Relaxed surfaces of Fe7Cu2 (Fmmm)

Miller indices refer to the conventional cell with roughly a = 2.9 Å, b = 4.1 Å, c = 36.7 Å. A slab's termination, or an adsorbate's site, needn't be the most stable one. Unless it was free, the lattice is the bulk crystal's, which may come from another functional.

A (001) slab (4 Cu and 14 Fe atoms), relaxed in r2SCAN:
18
Lattice="2.4707 0 0 -0.7702 2.3476 0 0 0 48.4861" pbc="T T F"
Cu 0 0 7.083
Fe 0.85 1.174 9.086
Fe 0 0 11.114
Fe 0.85 1.174 13.132
Fe 0 0 15.153
Fe 0.85 1.174 17.171
Fe 0 0 19.191
Fe 0.85 1.174 21.199
Cu 0 0 23.242
Cu 0.85 1.174 25.244
Fe 0 0 27.288
Fe 0.85 1.174 29.295
Fe 0 0 31.315
Fe 0.85 1.174 33.333
Fe 0 0 35.353
Fe 0.85 1.174 37.371
Fe 0 0 39.4
Cu 0.85 1.174 41.404
